Relaxed structures from a DFT study of these cases:
- solid Mn(SiCl3)(CO)5; molecular crystal, 8 formula units per primitive cell
- gaseous Mn(SiCl3)(CO)5; 8 formula units per primitive cell

They can include metastable forms, forms that only their symmetry keeps from distorting, and reference structures, such as a clean host or a free molecule. Many lattices were held, and may come from another functional.

The crystal (Mn(SiCl3)(CO)5), relaxed in rev-vdW-DF2 with the lattice free:
{"group": "P2_1/c", "cell": {"a": 13.749, "b": 12.613, "c": 12.701, "beta": 97.01}, "sites": [["C", "4e", 0.017, 0.6703, 0.1659], ["C", "4e", 0.0478, 0.2427, 0.5222], ["C", "4e", 0.1104, 0.0543, 0.4608], ["C", "4e", 0.1622, 0.155, 0.29], ["C", "4e", 0.2277, 0.2242, 0.4762], ["C", "4e", 0.2751, 0.7245, 0.4181], ["C", "4e", 0.3344, 0.6537, 0.2421], ["C", "4e", 0.3891, 0.5509, 0.4259], ["C", "4e", 0.4578, 0.7376, 0.5016], ["C", "4e", 0.4869, 0.1633, 0.1734], ["Cl", "4e", 0.0374, 0.581, 0.7228], ["Cl", "4e", 0.1357, 0.0194, 0.9686], ["Cl", "4e", 0.1958, 0.0966, 0.7383], ["Cl", "4e", 0.3123, 0.5985, 0.679], ["Cl", "4e", 0.3607, 0.5228, 0.9273], ["Cl", "4e", 0.4581, 0.0848, 0.7066], ["Mn", "4e", 0.1051, 0.1902, 0.4095], ["Mn", "4e", 0.3941, 0.6867, 0.3761], ["O", "4e", 0.0127, 0.2235, 0.0931], ["O", "4e", 0.0933, 0.6581, 0.2131], ["O", "4e", 0.1129, 0.5312, 0.9938], ["O", "4e", 0.1982, 0.1342, 0.2154], ["O", "4e", 0.2011, 0.7492, 0.4448], ["O", "4e", 0.2992, 0.6338, 0.1573], ["O", "4e", 0.3052, 0.2446, 0.5166], ["O", "4e", 0.3883, 0.0347, 0.9585], ["O", "4e", 0.4133, 0.1478, 0.2053], ["O", "4e", 0.4977, 0.7297, 0.0803], ["Si", "4e", 0.0995, 0.1305, 0.8492], ["Si", "4e", 0.4018, 0.6337, 0.8192]]}

A free molecule (5 C, 3 Cl, 1 Mn, 5 O and 1 Si atoms), relaxed in rev-vdW-DF2:
15
pbc="F F F"
O 2.512 -1.089 -2.256
O 2.391 1.16 1.472
O 0.524 -2.641 1.284
O 0.115 2.513 -1.719
O -1.826 -1.217 -2.038
Cl -0.66 0.882 3.092
Cl -2.743 -1.03 1.417
Cl -2.426 2.143 0.604
C 1.7 -0.714 -1.522
C 1.62 0.654 0.779
C 0.472 -1.679 0.648
C 0.214 1.491 -1.194
C -0.968 -0.81 -1.382
Si -1.335 0.476 1.174
Mn 0.41 -0.139 -0.36

A free molecule (5 C, 3 Cl, 1 Mn, 5 O and 1 Si atoms), relaxed in rev-vdW-DF2:
15
pbc="F F F"
O 2.511 -1.164 -2.219
O 2.404 1.118 1.478
O 0.437 -2.636 1.317
O 0.168 2.48 -1.766
O -1.836 -1.201 -2.045
Cl -0.65 0.869 3.095
Cl -2.802 -0.922 1.374
Cl -2.333 2.246 0.613
C 1.698 -0.767 -1.5
C 1.627 0.624 0.782
C 0.419 -1.681 0.668
C 0.249 1.468 -1.218
C -0.975 -0.804 -1.386
Si -1.325 0.522 1.165
Mn 0.408 -0.152 -0.359
